Relaxed structures from a DFT study of Si2Cl6 adsorbed on bare Ru(0001)

They can include metastable forms and reference structures, such as a clean host or a free molecule. Learned potentials proposed many of the starting structures, and made any amorphous part.

A slab (Cl6Ru64Si2), relaxed in r2SCAN+rVV10 with the first 32 atoms held:
72
Lattice="10.788 0 0 -5.394 9.3427 0 0 0 27" pbc="T T F"
Ru 0 1.557 5
Ru 2.697 1.557 5
Ru 5.394 1.557 5
Ru 8.091 1.557 5
Ru -1.349 3.893 5
Ru 1.349 3.893 5
Ru 4.045 3.893 5
Ru 6.743 3.893 5
Ru -2.697 6.229 5
Ru 0 6.229 5
Ru 2.697 6.229 5
Ru 5.394 6.229 5
Ru -4.045 8.564 5
Ru -1.349 8.564 5
Ru 1.349 8.564 5
Ru 4.045 8.564 5
Ru 1.349 0.779 7.126
Ru 4.045 0.779 7.126
Ru 6.743 0.779 7.126
Ru 9.44 0.779 7.126
Ru 0 3.114 7.126
Ru 2.697 3.114 7.126
Ru 5.394 3.114 7.126
Ru 8.091 3.114 7.126
Ru -1.349 5.45 7.126
Ru 1.349 5.45 7.126
Ru 4.045 5.45 7.126
Ru 6.743 5.45 7.126
Ru -2.697 7.786 7.126
Ru 0 7.786 7.126
Ru 2.697 7.786 7.126
Ru 5.394 7.786 7.126
Ru 0.003 1.549 9.246
Ru 8.106 1.549 9.245
Ru -1.337 3.889 9.248
Ru 1.356 3.886 9.24
Ru -2.691 6.229 9.245
Ru 0.01 6.223 9.243
Ru 2.707 6.226 9.24
Ru 5.406 6.22 9.25
Ru -1.346 8.559 9.245
Ru 1.358 8.556 9.248
Ru 4.054 8.566 9.246
Ru 5.402 1.549 9.254
Ru 2.71 1.552 9.25
Ru 4.054 3.888 9.254
Ru 6.754 3.891 9.253
Ru -4.038 8.56 9.264
Ru 1.353 0.793 11.342
Ru 4.072 0.776 11.292
Ru 6.745 0.773 11.301
Ru 9.432 0.783 11.284
Ru 0 3.129 11.285
Ru 2.717 3.137 11.288
Ru 5.393 3.115 11.297
Ru 8.097 3.116 11.301
Ru 1.355 5.446 11.297
Ru 4.036 5.422 11.288
Ru 6.758 5.429 11.292
Ru -1.343 5.463 11.293
Ru -2.661 7.765 11.292
Ru -0.008 7.775 11.293
Ru 2.684 7.778 11.285
Ru 5.383 7.775 11.342
Cl 1.586 1.016 13.935
Cl 5.3 7.463 13.935
Cl 7.299 0.092 14.479
Cl 8.991 2.989 14.486
Si -5.261 9.266 14.927
Si 8.891 1.104 15.248
Cl -4.487 8.818 16.755
Cl 8.63 1.252 17.262

A slab (Cl6Ru64Si2), relaxed in r2SCAN+rVV10 with the first 32 atoms held:
72
Lattice="10.788 0 0 -5.394 9.3427 0 0 0 27" pbc="T T F"
Ru 0 1.557 5
Ru 2.697 1.557 5
Ru 5.394 1.557 5
Ru 8.091 1.557 5
Ru -1.349 3.893 5
Ru 1.349 3.893 5
Ru 4.045 3.893 5
Ru 6.743 3.893 5
Ru -2.697 6.229 5
Ru 0 6.229 5
Ru 2.697 6.229 5
Ru 5.394 6.229 5
Ru -4.045 8.564 5
Ru -1.349 8.564 5
Ru 1.349 8.564 5
Ru 4.045 8.564 5
Ru 1.349 0.779 7.126
Ru 4.045 0.779 7.126
Ru 6.743 0.779 7.126
Ru 9.44 0.779 7.126
Ru 0 3.114 7.126
Ru 2.697 3.114 7.126
Ru 5.394 3.114 7.126
Ru 8.091 3.114 7.126
Ru -1.349 5.45 7.126
Ru 1.349 5.45 7.126
Ru 4.045 5.45 7.126
Ru 6.743 5.45 7.126
Ru -2.697 7.786 7.126
Ru 0 7.786 7.126
Ru 2.697 7.786 7.126
Ru 5.394 7.786 7.126
Ru 0.012 1.55 9.249
Ru 5.403 1.554 9.249
Ru -1.338 3.887 9.245
Ru 1.356 3.884 9.237
Ru 6.751 3.887 9.249
Ru -2.687 6.231 9.25
Ru 0.008 6.221 9.246
Ru 2.71 6.223 9.239
Ru -1.349 8.558 9.241
Ru 1.359 8.556 9.248
Ru 4.053 8.561 9.242
Ru 2.704 1.55 9.253
Ru 8.103 1.553 9.254
Ru 4.054 3.891 9.254
Ru 5.404 6.226 9.262
Ru -4.037 8.553 9.268
Ru 1.372 0.782 11.346
Ru 4.073 0.782 11.287
Ru 6.756 0.775 11.293
Ru 9.416 0.8 11.286
Ru -0.012 3.129 11.291
Ru 2.715 3.134 11.29
Ru 5.387 3.092 11.293
Ru 8.109 3.087 11.287
Ru 1.357 5.44 11.294
Ru 4.026 5.415 11.284
Ru 6.765 5.442 11.339
Ru -1.314 5.453 11.286
Ru -2.662 7.78 11.294
Ru -0.002 7.774 11.289
Ru 2.667 7.793 11.281
Ru 5.38 7.779 11.337
Cl 7.068 5.328 13.943
Cl 4.619 7.616 13.868
Cl 1.45 1.119 13.958
Cl -1.158 8.625 14.627
Si 6.315 7.01 14.879
Si -3.111 8.922 15.073
Cl 5.766 6.407 16.744
Cl 2.151 0.199 17.01

A slab (Cl6Ru64Si2), relaxed in r2SCAN+rVV10 with the first 32 atoms held:
72
Lattice="10.788 0 0 -5.394 9.3427 0 0 0 27" pbc="T T F"
Ru 0 1.557 5
Ru 2.697 1.557 5
Ru 5.394 1.557 5
Ru 8.091 1.557 5
Ru -1.349 3.893 5
Ru 1.349 3.893 5
Ru 4.045 3.893 5
Ru 6.743 3.893 5
Ru -2.697 6.229 5
Ru 0 6.229 5
Ru 2.697 6.229 5
Ru 5.394 6.229 5
Ru -4.045 8.564 5
Ru -1.349 8.564 5
Ru 1.349 8.564 5
Ru 4.045 8.564 5
Ru 1.349 0.779 7.126
Ru 4.045 0.779 7.126
Ru 6.743 0.779 7.126
Ru 9.44 0.779 7.126
Ru 0 3.114 7.126
Ru 2.697 3.114 7.126
Ru 5.394 3.114 7.126
Ru 8.091 3.114 7.126
Ru -1.349 5.45 7.126
Ru 1.349 5.45 7.126
Ru 4.045 5.45 7.126
Ru 6.743 5.45 7.126
Ru -2.697 7.786 7.126
Ru 0 7.786 7.126
Ru 2.697 7.786 7.126
Ru 5.394 7.786 7.126
Ru 5.401 1.552 9.245
Ru 8.1 1.551 9.246
Ru -1.337 3.889 9.24
Ru 4.051 3.889 9.239
Ru 6.751 3.885 9.247
Ru 2.703 6.224 9.249
Ru -4.037 8.559 9.248
Ru 1.357 8.555 9.24
Ru 4.054 8.559 9.245
Ru 0.008 1.556 9.256
Ru 2.707 1.557 9.253
Ru 1.358 3.881 9.254
Ru -2.687 6.226 9.253
Ru 0.01 6.222 9.254
Ru 5.401 6.225 9.251
Ru -1.339 8.561 9.25
Ru 1.35 0.787 11.347
Ru 4.074 0.77 11.291
Ru 6.744 0.767 11.296
Ru 9.416 0.777 11.288
Ru -0.012 3.11 11.292
Ru 2.714 3.114 11.292
Ru 5.403 3.118 11.29
Ru 8.092 3.108 11.29
Ru 1.349 5.437 11.348
Ru 6.744 5.448 11.296
Ru -1.366 5.455 11.291
Ru 4.071 5.452 11.288
Ru -2.681 7.763 11.292
Ru -0.011 7.803 11.292
Ru 2.717 7.808 11.293
Ru 5.385 7.757 11.291
Cl 1.17 0.584 13.94
Cl 1.544 5.622 13.954
Cl 3.909 2.453 14.584
Cl -1.188 3.747 14.609
Si 1.981 2.098 15.108
Si 0.743 4.103 15.119
Cl 1.911 1.362 17.005
Cl 0.825 4.825 17.021

A slab (Cl6Ru64Si2), relaxed in r2SCAN+rVV10 with the first 32 atoms held:
72
Lattice="10.788 0 0 -5.394 9.3427 0 0 0 27" pbc="T T F"
Ru 0 1.557 5
Ru 2.697 1.557 5
Ru 5.394 1.557 5
Ru 8.091 1.557 5
Ru -1.349 3.893 5
Ru 1.349 3.893 5
Ru 4.045 3.893 5
Ru 6.743 3.893 5
Ru -2.697 6.229 5
Ru 0 6.229 5
Ru 2.697 6.229 5
Ru 5.394 6.229 5
Ru -4.045 8.564 5
Ru -1.349 8.564 5
Ru 1.349 8.564 5
Ru 4.045 8.564 5
Ru 1.349 0.779 7.126
Ru 4.045 0.779 7.126
Ru 6.743 0.779 7.126
Ru 9.44 0.779 7.126
Ru 0 3.114 7.126
Ru 2.697 3.114 7.126
Ru 5.394 3.114 7.126
Ru 8.091 3.114 7.126
Ru -1.349 5.45 7.126
Ru 1.349 5.45 7.126
Ru 4.045 5.45 7.126
Ru 6.743 5.45 7.126
Ru -2.697 7.786 7.126
Ru 0 7.786 7.126
Ru 2.697 7.786 7.126
Ru 5.394 7.786 7.126
Ru 2.707 1.554 9.248
Ru 8.098 1.554 9.248
Ru -1.335 3.884 9.242
Ru 1.353 3.885 9.241
Ru -2.689 6.23 9.242
Ru 0.009 6.224 9.242
Ru 2.707 6.229 9.242
Ru 5.403 6.222 9.248
Ru -1.346 8.557 9.242
Ru 1.363 8.557 9.242
Ru 5.402 1.548 9.25
Ru 0.008 1.551 9.263
Ru 4.051 3.89 9.25
Ru 6.755 3.89 9.25
Ru -4.037 8.56 9.263
Ru 4.055 8.56 9.263
Ru 1.381 0.794 11.335
Ru 4.074 0.774 11.286
Ru 6.723 0.774 11.286
Ru 9.417 0.792 11.334
Ru 0.007 3.149 11.287
Ru 2.713 3.135 11.287
Ru 5.4 3.111 11.295
Ru 8.086 3.134 11.286
Ru -1.346 5.447 11.295
Ru 1.354 5.447 11.295
Ru 4.036 5.427 11.287
Ru 6.761 5.428 11.286
Ru -2.661 7.765 11.287
Ru 0.004 7.785 11.295
Ru 2.671 7.763 11.288
Ru 5.398 7.75 11.335
Cl 1.675 0.961 13.956
Cl 9.128 0.962 13.962
Cl 5.401 7.417 13.962
Si 0.008 -0.001 14.676
Si 0.021 0.01 17.003
Cl 0.048 1.937 17.64
Cl -3.713 8.377 17.647
Cl 3.743 8.414 17.672

A slab (Cl6Ru64Si2), relaxed in r2SCAN+rVV10 with the first 32 atoms held:
72
Lattice="10.788 0 0 -5.394 9.3427 0 0 0 27" pbc="T T F"
Ru 0 1.557 5
Ru 2.697 1.557 5
Ru 5.394 1.557 5
Ru 8.091 1.557 5
Ru -1.349 3.893 5
Ru 1.349 3.893 5
Ru 4.045 3.893 5
Ru 6.743 3.893 5
Ru -2.697 6.229 5
Ru 0 6.229 5
Ru 2.697 6.229 5
Ru 5.394 6.229 5
Ru -4.045 8.564 5
Ru -1.349 8.564 5
Ru 1.349 8.564 5
Ru 4.045 8.564 5
Ru 1.349 0.779 7.126
Ru 4.045 0.779 7.126
Ru 6.743 0.779 7.126
Ru 9.44 0.779 7.126
Ru 0 3.114 7.126
Ru 2.697 3.114 7.126
Ru 5.394 3.114 7.126
Ru 8.091 3.114 7.126
Ru -1.349 5.45 7.126
Ru 1.349 5.45 7.126
Ru 4.045 5.45 7.126
Ru 6.743 5.45 7.126
Ru -2.697 7.786 7.126
Ru 0 7.786 7.126
Ru 2.697 7.786 7.126
Ru 5.394 7.786 7.126
Ru 0.014 1.559 9.246
Ru 2.705 1.565 9.248
Ru 8.082 1.553 9.23
Ru 4.05 3.884 9.247
Ru 6.761 3.873 9.232
Ru -2.683 6.229 9.22
Ru 2.694 6.233 9.213
Ru 5.387 6.23 9.204
Ru -4.036 8.565 9.227
Ru 4.042 8.562 9.246
Ru 5.409 1.551 9.254
Ru -1.347 3.882 9.257
Ru 1.346 3.914 9.278
Ru 0.024 6.218 9.266
Ru -1.342 8.551 9.257
Ru 1.355 8.556 9.27
Ru 6.694 5.443 11.235
Ru 1.374 0.775 11.286
Ru 4.075 0.816 11.27
Ru 6.707 0.788 11.288
Ru 9.429 0.792 11.256
Ru 0.023 3.079 11.316
Ru 2.717 3.097 11.287
Ru 5.385 3.089 11.288
Ru 4.064 5.442 11.267
Ru -2.725 7.804 11.295
Ru -0.007 7.84 11.348
Ru 2.717 7.796 11.296
Ru 5.433 7.802 11.268
Ru -1.393 5.446 11.416
Ru 8.073 3.07 11.461
Ru 1.422 5.439 11.471
Si 7.833 4.878 13.09
Cl 2.975 6.299 13.223
Cl -4.05 8.633 13.244
Cl 9.46 2.1 13.262
Si -0.086 5.728 13.258
Cl -0.107 7.807 13.896
Cl 0.289 4.786 15.047
Cl 7.601 4.818 15.111

A slab (Cl6Ru64Si2), relaxed in rev-vdW-DF2 with the first 32 atoms held:
72
Lattice="10.8452 0 0 -5.4226 9.3922 0 0 0 27.1431" pbc="T T F"
Ru 0 1.565 5.026
Ru 2.711 1.565 5.026
Ru 5.423 1.565 5.026
Ru 8.134 1.565 5.026
Ru -1.356 3.914 5.026
Ru 1.356 3.914 5.026
Ru 4.066 3.914 5.026
Ru 6.779 3.914 5.026
Ru -2.711 6.262 5.026
Ru 0 6.262 5.026
Ru 2.711 6.262 5.026
Ru 5.423 6.262 5.026
Ru -4.066 8.609 5.026
Ru -1.356 8.609 5.026
Ru 1.356 8.609 5.026
Ru 4.066 8.609 5.026
Ru 1.356 0.783 7.164
Ru 4.066 0.783 7.164
Ru 6.779 0.783 7.164
Ru 9.49 0.783 7.164
Ru 0 3.131 7.164
Ru 2.711 3.131 7.164
Ru 5.423 3.131 7.164
Ru 8.134 3.131 7.164
Ru -1.356 5.479 7.164
Ru 1.356 5.479 7.164
Ru 4.066 5.479 7.164
Ru 6.779 5.479 7.164
Ru -2.711 7.827 7.164
Ru 0 7.827 7.164
Ru 2.711 7.827 7.164
Ru 5.423 7.827 7.164
Ru 0.003 1.559 9.296
Ru 2.721 1.561 9.299
Ru 5.427 1.558 9.297
Ru 8.146 1.558 9.292
Ru -1.346 3.91 9.295
Ru 1.361 3.908 9.288
Ru 4.072 3.911 9.299
Ru 6.787 3.913 9.297
Ru -2.707 6.263 9.293
Ru 0.008 6.257 9.291
Ru 2.719 6.26 9.288
Ru 5.431 6.255 9.298
Ru -4.061 8.606 9.311
Ru -1.355 8.605 9.293
Ru 1.364 8.603 9.295
Ru 4.074 8.611 9.296
Ru 9.473 0.792 11.349
Ru -0.005 3.146 11.349
Ru 2.696 7.824 11.349
Ru 1.36 0.797 11.402
Ru 4.094 0.781 11.352
Ru 6.781 0.779 11.356
Ru 5.424 3.13 11.357
Ru 8.138 3.13 11.356
Ru 2.727 3.154 11.35
Ru -1.352 5.487 11.356
Ru 1.361 5.476 11.359
Ru 4.055 5.454 11.35
Ru 6.793 5.457 11.352
Ru -2.675 7.806 11.352
Ru -0.005 7.82 11.356
Ru 5.412 7.816 11.402
Cl 1.648 0.999 13.992
Cl 5.383 7.471 13.994
Cl -1.668 2.917 14.775
Cl 2.066 9.39 14.778
Si -5.154 9.242 15.063
Si 9.096 1.017 15.527
Cl -4.246 8.718 16.822
Cl 8.921 1.119 17.566

A slab (Cl6Ru64Si2), relaxed in vdW-DF2 with the first 32 atoms held:
72
Lattice="11.1785 0 0 -5.5893 9.6809 0 0 0 27.9774" pbc="T T F"
Ru 0 1.613 5.181
Ru 2.795 1.613 5.181
Ru 5.589 1.613 5.181
Ru 8.384 1.613 5.181
Ru -1.398 4.034 5.181
Ru 1.398 4.034 5.181
Ru 4.191 4.034 5.181
Ru 6.987 4.034 5.181
Ru -2.795 6.455 5.181
Ru 0 6.455 5.181
Ru 2.795 6.455 5.181
Ru 5.589 6.455 5.181
Ru -4.191 8.874 5.181
Ru -1.398 8.874 5.181
Ru 1.398 8.874 5.181
Ru 4.191 8.874 5.181
Ru 1.398 0.807 7.384
Ru 4.191 0.807 7.384
Ru 6.987 0.807 7.384
Ru 9.782 0.807 7.384
Ru 0 3.227 7.384
Ru 2.795 3.227 7.384
Ru 5.589 3.227 7.384
Ru 8.384 3.227 7.384
Ru -1.398 5.647 7.384
Ru 1.398 5.647 7.384
Ru 4.191 5.647 7.384
Ru 6.987 5.647 7.384
Ru -2.795 8.068 7.384
Ru 0 8.068 7.384
Ru 2.795 8.068 7.384
Ru 5.589 8.068 7.384
Ru 0.005 1.61 9.577
Ru 2.801 1.609 9.582
Ru 5.596 1.61 9.582
Ru 8.39 1.61 9.582
Ru -1.391 4.031 9.582
Ru 1.403 4.03 9.579
Ru 4.199 4.03 9.582
Ru 6.993 4.03 9.582
Ru -2.789 6.451 9.58
Ru 0.006 6.451 9.58
Ru 2.801 6.451 9.579
Ru 5.596 6.451 9.582
Ru -4.186 8.871 9.582
Ru -1.392 8.871 9.58
Ru 1.403 8.871 9.582
Ru 4.197 8.872 9.577
Ru 1.399 0.807 11.707
Ru 4.192 0.806 11.706
Ru 6.987 0.803 11.712
Ru 9.786 0.804 11.695
Ru 0.005 3.228 11.702
Ru 2.799 3.228 11.704
Ru 5.586 3.229 11.705
Ru 8.388 3.229 11.712
Ru 1.399 5.646 11.706
Ru 4.194 5.643 11.704
Ru 6.987 5.648 11.706
Ru -1.393 5.652 11.704
Ru -2.79 8.065 11.707
Ru -0.002 8.062 11.704
Ru 2.796 8.063 11.702
Ru 5.59 8.066 11.707
Cl 7.003 0.473 15.281
Cl 8.687 3.401 15.272
Cl 0.832 1.492 15.405
Cl 4.735 8.244 15.405
Si 10.52 0.401 16.349
Si 8.444 1.596 16.27
Cl 7.787 1.979 18.195
Cl 11.063 0.087 18.321

A slab (Cl6Ru64Si2), relaxed in rev-vdW-DF2 with the first 32 atoms held:
72
Lattice="10.8452 0 0 -5.4226 9.3922 0 0 0 27.1431" pbc="T T F"
Ru 0 1.565 5.026
Ru 2.711 1.565 5.026
Ru 5.423 1.565 5.026
Ru 8.134 1.565 5.026
Ru -1.356 3.914 5.026
Ru 1.356 3.914 5.026
Ru 4.066 3.914 5.026
Ru 6.779 3.914 5.026
Ru -2.711 6.262 5.026
Ru 0 6.262 5.026
Ru 2.711 6.262 5.026
Ru 5.423 6.262 5.026
Ru -4.066 8.609 5.026
Ru -1.356 8.609 5.026
Ru 1.356 8.609 5.026
Ru 4.066 8.609 5.026
Ru 1.356 0.783 7.164
Ru 4.066 0.783 7.164
Ru 6.779 0.783 7.164
Ru 9.49 0.783 7.164
Ru 0 3.131 7.164
Ru 2.711 3.131 7.164
Ru 5.423 3.131 7.164
Ru 8.134 3.131 7.164
Ru -1.356 5.479 7.164
Ru 1.356 5.479 7.164
Ru 4.066 5.479 7.164
Ru 6.779 5.479 7.164
Ru -2.711 7.827 7.164
Ru 0 7.827 7.164
Ru 2.711 7.827 7.164
Ru 5.423 7.827 7.164
Ru 0.013 1.568 9.295
Ru 2.718 1.573 9.296
Ru 5.437 1.559 9.3
Ru 8.125 1.561 9.279
Ru -1.354 3.903 9.304
Ru 1.353 3.933 9.323
Ru 4.07 3.905 9.294
Ru 6.796 3.894 9.282
Ru -2.697 6.263 9.271
Ru 0.022 6.251 9.315
Ru 2.709 6.266 9.262
Ru 5.414 6.264 9.253
Ru -4.058 8.61 9.275
Ru -1.351 8.597 9.305
Ru 1.361 8.603 9.317
Ru 4.063 8.608 9.295
Ru 1.383 0.782 11.35
Ru 4.096 0.822 11.331
Ru 6.741 0.792 11.349
Ru 9.476 0.794 11.318
Ru 2.729 3.111 11.348
Ru 5.411 3.107 11.349
Ru 4.086 5.467 11.33
Ru 6.728 5.476 11.296
Ru 5.458 7.842 11.33
Ru 0.027 3.098 11.379
Ru -2.736 7.844 11.358
Ru 2.73 7.842 11.357
Ru -0.008 7.881 11.408
Ru 8.111 3.087 11.511
Ru -1.399 5.473 11.474
Ru 1.427 5.465 11.521
Si 7.869 4.898 13.164
Cl 9.525 2.123 13.317
Si -0.076 5.731 13.331
Cl 2.989 6.341 13.281
Cl -4.075 8.673 13.301
Cl -0.1 7.84 13.952
Cl 0.295 4.801 15.145
Cl 7.636 4.845 15.203

A slab (Cl6Ru64Si2), relaxed in vdW-DF2 with the first 32 atoms held:
72
Lattice="11.1785 0 0 -5.5893 9.6809 0 0 0 27.9774" pbc="T T F"
Ru 0 1.613 5.181
Ru 2.795 1.613 5.181
Ru 5.589 1.613 5.181
Ru 8.384 1.613 5.181
Ru -1.398 4.034 5.181
Ru 1.398 4.034 5.181
Ru 4.191 4.034 5.181
Ru 6.987 4.034 5.181
Ru -2.795 6.455 5.181
Ru 0 6.455 5.181
Ru 2.795 6.455 5.181
Ru 5.589 6.455 5.181
Ru -4.191 8.874 5.181
Ru -1.398 8.874 5.181
Ru 1.398 8.874 5.181
Ru 4.191 8.874 5.181
Ru 1.398 0.807 7.384
Ru 4.191 0.807 7.384
Ru 6.987 0.807 7.384
Ru 9.782 0.807 7.384
Ru 0 3.227 7.384
Ru 2.795 3.227 7.384
Ru 5.589 3.227 7.384
Ru 8.384 3.227 7.384
Ru -1.398 5.647 7.384
Ru 1.398 5.647 7.384
Ru 4.191 5.647 7.384
Ru 6.987 5.647 7.384
Ru -2.795 8.068 7.384
Ru 0 8.068 7.384
Ru 2.795 8.068 7.384
Ru 5.589 8.068 7.384
Ru 2.795 6.45 9.55
Ru 0.003 1.603 9.581
Ru 2.803 1.614 9.579
Ru 5.599 1.609 9.585
Ru 8.384 1.598 9.585
Ru -1.391 4.046 9.586
Ru 1.4 4.022 9.561
Ru 4.198 4.02 9.584
Ru 6.992 4.021 9.564
Ru -2.793 6.452 9.595
Ru 0.002 6.455 9.581
Ru 5.604 6.455 9.555
Ru -4.184 8.863 9.603
Ru -1.392 8.852 9.6
Ru 1.405 8.876 9.591
Ru 4.195 8.877 9.579
Ru 1.427 0.83 11.686
Ru 4.197 0.833 11.701
Ru 6.962 0.826 11.68
Ru 9.773 0.828 11.684
Ru 0.008 3.205 11.698
Ru 5.585 3.231 11.689
Ru 8.369 3.198 11.71
Ru 2.807 3.263 11.682
Ru 1.434 5.616 11.701
Ru 4.197 5.64 11.7
Ru 6.919 5.58 11.71
Ru 5.553 8.047 11.687
Ru 0.044 8.117 11.743
Ru 2.815 8.061 11.681
Ru -2.815 8.12 11.825
Ru -1.352 5.639 11.877
Si -2.941 6.246 13.51
Si 0.221 5.835 13.72
Cl 4.196 7.327 13.748
Cl 2.736 0.163 13.758
Cl 9.755 2.251 13.751
Cl 0.274 7.979 14.399
Cl 0.375 4.844 15.561
Cl -3.132 6.443 15.573
